Relaxed structures from a DFT study of a regular Ga-O bond near the interface of amorphous SiO2 on β-Ga2O3(010)

They can include metastable forms and reference structures, such as a clean host or a free molecule. Learned potentials proposed many of the starting structures, and made any amorphous part.

A reaction's end (Ga64H2O176Si40), relaxed in HSE06:
282
Lattice="12.2476 0 0 -2.7362 11.2917 0 0 0 24.9266" pbc="T T T"
O 1.215 3.102 0.121
O 8.753 5.136 0.347
O 9.942 2.739 0.437
Ga 6.727 5.1 0.527
Ga 9.769 6.743 0.491
O 7.619 10.505 0.524
Ga 0.222 4.544 0.572
Ga 4.114 0.903 0.681
O 6.116 1.361 0.829
O 5.253 4.178 0.778
O 4.603 7.038 0.784
O 8.401 8.077 0.78
O 4.003 9.62 0.802
O 1.128 6.099 0.893
O 2.218 0.669 1.02
O 0.504 8.781 0.979
Ga 5.583 10.393 0.993
Ga -2.156 11.228 1.012
Ga 2.885 6.416 1.215
O -1.51 6.817 2.059
O -0.718 4.139 2.167
Ga 0.409 7.45 2.216
Ga 2.915 9.553 2.223
O -2.24 9.802 2.192
O 0.004 1.188 2.313
Ga 4.457 3.835 2.302
O 6.925 5.904 2.273
Ga 7.099 1.55 2.405
O 3.781 2.129 2.37
O 7.841 3.237 2.376
Ga 9.754 3.419 2.389
Ga 5.665 7.222 2.395
O 6.339 8.945 2.361
O 1.794 10.96 2.353
O 8.361 0.205 2.509
Ga 1.887 1.774 2.468
O 3.167 5.147 2.506
O 2.435 7.726 2.496
Ga 8.268 9.089 2.491
Ga 0.279 4.313 3.734
O 9.246 4.832 3.732
Ga 9.879 6.576 3.709
Ga -1.086 9.941 3.708
Ga 11.234 0.899 3.785
O 10.026 2.272 3.824
O 1.529 2.98 3.839
Ga 7.241 4.584 3.752
O 0.869 6.065 3.834
O 0.029 8.507 3.785
O 3.963 9.648 3.833
O 2.277 0.405 3.887
Ga 4.307 0.689 3.878
O 6.121 1.321 3.923
O 5.417 4.001 3.883
O 4.73 6.944 3.922
O 8.608 7.897 3.856
Ga 5.782 10.222 3.942
O 7.824 10.447 3.869
Ga 2.874 6.338 4.004
O -0.047 1.095 5.342
Ga 1.785 1.71 5.339
O 7.762 3.199 5.34
Ga 9.723 3.447 5.348
O -0.696 4.054 5.275
O 7.018 5.71 5.337
O -1.459 6.732 5.301
Ga 0.366 7.358 5.349
O -2.051 9.718 5.299
Ga 7.138 1.455 5.436
O 3.767 1.989 5.371
Ga 4.4 3.754 5.412
O 3.156 5.115 5.446
Ga 5.78 7.057 5.434
O 2.351 7.633 5.405
O 6.35 8.843 5.373
Ga 8.357 9.108 5.385
Ga 2.98 9.395 5.351
O 1.743 10.746 5.386
O 8.335 0.068 5.458
O 9.975 2.197 6.805
O 1.542 2.881 6.815
Ga 0.322 4.243 6.79
Ga 7.23 4.489 6.848
O 9.231 4.726 6.808
Ga 9.778 6.502 6.83
O 8.583 7.894 6.837
O 2.293 0.356 6.883
Ga 4.27 0.613 6.906
Ga 11.204 0.853 6.861
O 6.087 1.202 6.921
O 0.897 5.995 6.879
O 0.115 8.473 6.904
O 3.955 9.549 6.909
Ga -1.057 9.872 6.852
Ga 5.806 10.119 6.915
O 7.835 10.396 6.875
O 5.38 3.916 6.964
Ga 2.914 6.267 6.972
O 4.782 6.849 6.956
Ga 1.781 1.682 8.271
O 7.747 3.077 8.308
Ga 9.749 3.319 8.31
O -0.671 3.946 8.297
Ga 8.338 9.081 8.344
O 8.29 0.024 8.433
O -0.012 0.984 8.381
O 3.757 1.979 8.444
O 7.101 5.67 8.375
O -1.499 6.623 8.392
Ga 0.348 7.226 8.43
O 2.337 7.572 8.41
O 6.32 8.806 8.396
Ga 2.94 9.334 8.439
O -2.052 9.628 8.386
Ga 7.05 1.369 8.473
O 3.147 5.068 8.458
Ga 5.822 6.992 8.495
O 1.731 10.721 8.459
Ga 4.442 3.767 8.591
O 9.319 4.557 9.741
O 10.111 2.099 9.831
O 1.463 2.759 9.788
Ga 0.287 4.156 9.828
O 8.521 7.794 9.762
O 7.818 10.347 9.831
Ga 4.197 0.681 9.933
Ga 11.28 0.734 9.944
Ga 7.353 4.348 9.856
O 0.888 5.875 9.912
Ga 9.71 6.382 9.893
Ga -1.078 9.695 9.948
Ga 5.762 10.11 9.863
O 2.298 0.167 9.961
O 6.002 1.203 9.983
Ga 2.887 6.266 9.965
O 4.785 6.867 9.986
O -0.081 8.201 10.025
O 3.916 9.564 9.969
O 5.515 4.104 10.053
Ga 1.803 1.638 11.237
O 7.852 3.059 11.179
Ga 9.721 3.24 11.27
O 3.5 5.044 11.342
O 2.366 7.517 11.306
Ga 8.13 8.756 11.293
O 3.63 1.864 11.393
O -0.625 3.789 11.416
Ga 5.305 5.744 11.363
O 7.23 5.691 11.389
O 9.898 9.589 11.392
O 7.981 0.046 11.527
O 6.311 9.176 11.498
O 0.148 0.824 11.571
Ga 6.934 1.556 11.555
Ga 0.58 7.13 11.646
Ga 3.049 9.165 11.58
O 9.836 6.117 11.698
H 10.245 0.083 11.831
O 1.615 10.335 11.844
H 10.153 0.749 12.147
Ga 3.477 3.497 12.193
O 1.668 3.146 12.537
Si 8.401 6.229 12.475
Si -2.238 10.769 12.503
Si 5.501 10.111 12.603
O -0.059 8.458 12.727
Si 0.317 4.1 12.767
O 0.595 5.65 12.76
O 8.134 7.765 12.811
O 9.762 2.446 12.914
O -0.7 11.027 12.902
O 5.893 1.582 13.001
O 4.139 9.408 13.002
Si 0.538 9.902 13.003
O 5.097 6.265 13.122
O 4.612 3.767 13.736
O 9.017 10.461 13.699
O 8.469 5.313 13.796
O 6.374 10.584 13.857
O -0.357 3.432 14.07
Si 5.745 2.563 14.219
Si 10.515 2.605 14.314
Si 4.555 5.408 14.327
O 1.048 9.955 14.534
O 7.106 3.274 14.613
Si 7.75 10.869 14.647
O 3.012 5.549 14.815
O 10.722 1.134 14.977
Si 8.296 4.286 15.017
O 9.628 3.464 15.343
O 5.083 1.829 15.466
O 5.534 5.453 15.58
O 1.288 7.482 15.633
Si 1.238 9.1 15.883
O 7.683 9.949 15.956
Si 2.342 6.326 16.086
O 7.937 5.019 16.4
O 7.037 7.432 16.422
O 2.644 9.55 16.532
O 5.167 9.259 16.586
Si 6.628 5.909 16.675
O 3.602 7.109 16.752
Si 6.732 8.957 16.802
Si 4.638 2.018 16.99
O 0.118 9.473 16.988
O 3.119 1.49 17.074
O 1.661 5.256 17.121
Si 3.808 8.661 17.187
O 4.715 3.575 17.43
O 5.587 1.185 17.997
O 6.106 5.615 18.182
O 0.821 1.87 18.319
O 10.542 2.099 18.381
O 6.962 9.113 18.372
Si 2.343 1.392 18.484
O 7.993 1.988 18.528
O 8.815 10.939 18.487
Si -0.031 9.675 18.587
O -0.498 5.369 18.744
Si 1.111 5.463 18.656
Si 5.289 4.343 18.751
O 3.701 8.636 18.806
Si 11.752 1.193 18.927
O 1.603 6.959 18.965
O -1.191 8.662 19.035
O -0.454 11.169 18.98
Si 6.536 1.743 19.185
Si 9.287 2.65 19.224
O 9.424 4.252 19.325
O 1.317 9.436 19.444
Si 7.852 9.966 19.373
O 3.116 2.332 19.534
O 6.111 3.252 19.618
Si 2.356 8.215 19.614
O 1.629 4.443 19.811
O 4.117 4.804 19.751
Si 10.578 5.25 19.854
O 9.838 6.646 20.099
Si 10.117 8.211 20.246
Si 3.005 3.751 20.314
O 8.703 8.946 20.257
O 6.459 0.725 20.423
O 6.93 10.833 20.369
O 11.684 1.158 20.561
O 9.294 2.111 20.751
O 2.656 7.832 21.136
Si 10.194 0.844 21.2
O -0.989 4.838 21.28
O -1.433 8.598 21.646
Si 5.754 0.386 21.845
O 4.241 0.934 21.834
O 3.223 3.404 21.877
O 3.227 10.111 22.166
Si 2.867 8.585 22.541
O 10.087 0.586 22.739
Si 11.114 4.211 22.744
Si 3.435 2.008 22.77
O -0.254 2.863 22.838
O 9.53 3.845 22.942
O 6.546 1.22 22.974
O 1.913 1.446 22.965
O 4.094 7.741 23.234
Si -1.874 8.718 23.177
O 1.539 8.432 23.447
O 8.833 9.309 23.367
Si 0.765 2.107 23.845
O 10.341 7.274 23.839
O -0.848 9.707 23.932
O 6.376 6.257 24.045
O -0.827 5.018 24.108
O 4.074 2.202 24.207
Si 5.305 7.425 24.222
O 6.238 8.798 24.283
Si 7.021 1.585 24.425
O 7.503 3.16 24.392
Si 9.015 3.742 24.442
O -0.147 0.882 24.51
Ga 10.205 0.965 24.467
Si 0.709 9.434 24.466
O 1.546 10.772 24.472
Si 7.808 9.106 24.569
O 8.343 0.67 24.783

A reaction's end (Ga64H2O176Si40), relaxed in HSE06:
282
Lattice="12.2476 0 0 -2.7362 11.2917 0 0 0 24.9266" pbc="T T T"
O 1.219 3.108 0.111
O 9.938 2.733 0.433
O 8.752 5.127 0.352
Ga 6.728 5.102 0.536
Ga 9.764 6.734 0.503
O 7.638 10.506 0.513
Ga 0.222 4.543 0.57
Ga 4.115 0.916 0.668
O 6.117 1.358 0.808
O 5.258 4.175 0.782
O 4.603 7.033 0.789
O 8.4 8.074 0.777
O 3.983 9.606 0.784
O 1.125 6.1 0.891
O 2.221 0.676 1.005
O 0.552 8.79 0.991
Ga 5.565 10.381 0.963
Ga -2.148 11.223 0.991
Ga 2.883 6.413 1.218
O -1.509 6.819 2.065
O -0.725 4.14 2.161
Ga 0.411 7.448 2.22
Ga 2.892 9.547 2.205
O -2.233 9.801 2.18
O 0.001 1.186 2.29
Ga 4.454 3.837 2.305
O 6.924 5.903 2.281
O 6.331 8.944 2.346
O 1.794 10.972 2.34
Ga 7.09 1.548 2.393
O 3.776 2.134 2.359
O 7.834 3.236 2.374
Ga 9.746 3.419 2.382
Ga 5.662 7.219 2.403
O 8.349 0.199 2.474
Ga 1.882 1.775 2.456
O 3.16 5.143 2.506
O 2.434 7.715 2.504
Ga 8.267 9.095 2.478
Ga 0.27 4.312 3.73
O 9.24 4.831 3.735
Ga 9.875 6.576 3.712
Ga -1.087 9.943 3.702
Ga 11.23 0.897 3.761
O 10.023 2.271 3.813
O 1.52 2.979 3.828
Ga 7.233 4.576 3.76
O 0.861 6.063 3.836
O 8.605 7.899 3.844
O 0.03 8.508 3.786
O 3.944 9.64 3.815
O 7.819 10.446 3.845
O 2.271 0.407 3.875
Ga 4.301 0.694 3.868
O 6.113 1.328 3.912
O 5.408 4.003 3.889
O 4.723 6.936 3.927
Ga 5.765 10.218 3.903
Ga 2.867 6.334 4.007
O -0.054 1.095 5.32
Ga 1.775 1.712 5.329
O 7.752 3.196 5.345
Ga 9.714 3.448 5.339
O -0.704 4.061 5.272
O 7.01 5.705 5.342
O -1.465 6.733 5.305
O 6.337 8.834 5.349
Ga 2.962 9.392 5.337
O -2.052 9.714 5.291
O 8.319 0.061 5.403
Ga 7.126 1.448 5.432
O 3.752 1.991 5.364
Ga 4.39 3.753 5.417
Ga 5.77 7.048 5.441
Ga 0.36 7.361 5.354
O 2.34 7.628 5.408
Ga 8.354 9.108 5.368
O 1.73 10.748 5.374
O 3.15 5.118 5.455
Ga 11.18 0.846 6.828
O 9.974 2.209 6.793
O 1.529 2.886 6.807
Ga 0.315 4.252 6.787
O 9.218 4.727 6.812
Ga 9.767 6.504 6.831
O 8.561 7.883 6.819
O 7.837 10.385 6.833
O 2.286 0.355 6.877
Ga 4.257 0.605 6.901
O 6.059 1.22 6.914
Ga 7.216 4.494 6.86
O 0.891 6.004 6.895
O 0.107 8.475 6.91
O 3.928 9.534 6.897
Ga -1.071 9.872 6.853
Ga 5.786 10.089 6.853
O 5.369 3.918 6.971
Ga 2.913 6.276 6.981
O 4.782 6.851 6.971
O 8.292 0.048 8.246
O -0.015 0.961 8.333
Ga 1.762 1.689 8.261
O 7.739 3.07 8.333
Ga 9.739 3.335 8.296
O -0.688 3.974 8.29
Ga 8.306 9.078 8.316
O 7.091 5.669 8.388
O -1.526 6.644 8.402
Ga 0.336 7.235 8.44
O 2.337 7.583 8.434
O 6.305 8.837 8.392
O -2.072 9.601 8.38
Ga 7.037 1.354 8.469
O 3.722 1.984 8.452
O 3.136 5.069 8.465
Ga 5.832 7.02 8.512
Ga 2.954 9.349 8.459
O 1.719 10.721 8.464
Ga 4.432 3.766 8.597
O 10.153 2.1 9.799
O 1.351 2.718 9.799
Ga 0.239 4.167 9.84
O 9.316 4.554 9.756
O 8.445 7.809 9.758
Ga 5.774 10.319 9.83
O 7.836 10.36 9.801
Ga 4.157 0.679 9.938
Ga 11.309 0.729 9.905
Ga 7.361 4.324 9.876
O 0.874 5.873 9.939
Ga 9.655 6.401 9.882
Ga -1.112 9.67 9.947
O 2.243 0.145 9.964
O 5.974 1.177 9.985
Ga 2.88 6.268 9.968
O 4.785 6.872 10.001
O -0.079 8.203 10.041
O 3.952 9.619 9.989
O 5.517 4.085 10.059
H 8.224 0.49 10.575
Ga 1.723 1.604 11.245
O 7.877 3.046 11.245
O 3.536 1.861 11.347
Ga 9.731 3.16 11.26
O 3.477 5.018 11.324
Ga 5.289 5.701 11.345
O 2.377 7.516 11.324
Ga 8.048 8.827 11.265
O -0.686 3.807 11.441
O 7.216 5.66 11.376
O 9.873 9.548 11.41
Ga 6.954 1.499 11.541
O 0.048 0.767 11.616
Ga 3.095 9.155 11.581
O 6.324 9.585 11.584
O 9.811 6.216 11.686
Ga 0.581 7.125 11.663
O 1.658 10.334 11.848
Ga 3.438 3.472 12.183
Si 8.366 6.26 12.443
O 1.617 3.131 12.533
Si -2.229 10.72 12.521
O 7.983 7.781 12.747
O 8.014 0.489 12.83
O 5.676 1.744 12.812
O 9.872 2.149 12.844
Si 0.278 4.088 12.784
O 0.561 5.637 12.788
O -0.023 8.464 12.753
H 8.828 1.107 12.907
Si 5.552 10.138 12.922
O -0.682 11.027 12.854
O 4.152 9.42 13.028
Si 0.574 9.915 13.001
O 5.081 6.26 13.093
O 4.498 3.798 13.769
O 8.497 5.336 13.762
O 9.137 10.407 13.798
Si 5.66 2.59 14.13
O -0.41 3.369 14.062
O 6.567 10.124 14.145
Si 10.52 2.457 14.296
Si 4.526 5.439 14.317
O 7.047 3.298 14.444
O 1.074 10.005 14.539
O 2.997 5.627 14.819
Si 7.903 10.709 14.817
Si 8.256 4.249 14.921
O 10.712 1.02 15.034
O 9.535 3.332 15.207
O 5.107 1.824 15.418
O 5.53 5.486 15.555
O 1.319 7.549 15.669
Si 1.31 9.168 15.895
Si 2.363 6.384 16.113
O 7.917 9.877 16.183
O 7.918 4.929 16.335
O 7.117 7.384 16.453
O 2.754 9.592 16.491
Si 6.65 5.869 16.65
O 5.293 9.25 16.681
O 3.642 7.142 16.774
Si 4.658 2.013 16.946
Si 6.852 8.892 16.915
O 0.217 9.551 17.022
O 3.133 1.498 17.05
O 1.68 5.303 17.135
Si 3.882 8.691 17.206
O 4.736 3.57 17.393
O 5.604 1.179 17.957
O 6.144 5.581 18.161
O 0.823 1.878 18.298
O 10.546 2.116 18.371
Si 2.352 1.421 18.463
O 7.996 2.007 18.512
O 7.062 8.996 18.494
O 8.822 10.952 18.52
Si 0.022 9.723 18.619
Si 5.297 4.329 18.726
O -0.487 5.398 18.746
Si 1.122 5.511 18.666
O 3.724 8.673 18.82
Si 11.756 1.213 18.929
O 1.601 7.015 18.964
O -0.428 11.211 19
O -1.132 8.696 19.055
Si 6.539 1.734 19.161
Si 9.288 2.671 19.212
O 9.432 4.275 19.313
Si 7.902 9.967 19.438
O 3.116 2.377 19.501
O 1.361 9.49 19.491
O 6.092 3.231 19.607
Si 2.381 8.249 19.629
O 4.131 4.824 19.716
O 1.641 4.496 19.825
Si 10.58 5.279 19.849
O 9.849 6.686 20.073
Si 3.018 3.784 20.301
Si 10.185 8.238 20.274
O 6.46 0.71 20.395
O 8.808 9.036 20.362
O 6.941 10.845 20.386
O 11.682 1.202 20.561
O 9.284 2.128 20.737
O 2.68 7.829 21.141
Si 10.195 0.873 21.199
O -1 4.868 21.28
O -1.346 8.556 21.681
Si 5.757 0.388 21.825
O 4.248 0.947 21.811
O 3.244 3.422 21.858
O 3.229 10.115 22.159
Si 2.876 8.59 22.546
O 10.091 0.622 22.737
Si 11.114 4.224 22.74
Si 3.446 2.022 22.751
O -0.242 2.883 22.823
O 6.553 1.226 22.949
O 1.921 1.466 22.944
O 9.532 3.85 22.938
O 4.101 7.748 23.241
Si -1.852 8.703 23.194
O 1.542 8.439 23.445
O 8.849 9.293 23.36
Si 0.771 2.118 23.829
O 10.35 7.264 23.858
O -0.848 9.702 23.967
O -0.832 5.016 24.112
O 6.384 6.265 24.055
O 4.082 2.212 24.188
Si 5.308 7.428 24.231
O 6.241 8.806 24.288
Si 7.024 1.579 24.405
O 7.506 3.153 24.38
Si 9.015 3.738 24.436
O -0.137 0.888 24.49
Ga 10.211 0.964 24.472
Si 0.722 9.441 24.472
O 1.546 10.786 24.456
Si 7.819 9.106 24.562
O 8.342 0.655 24.758
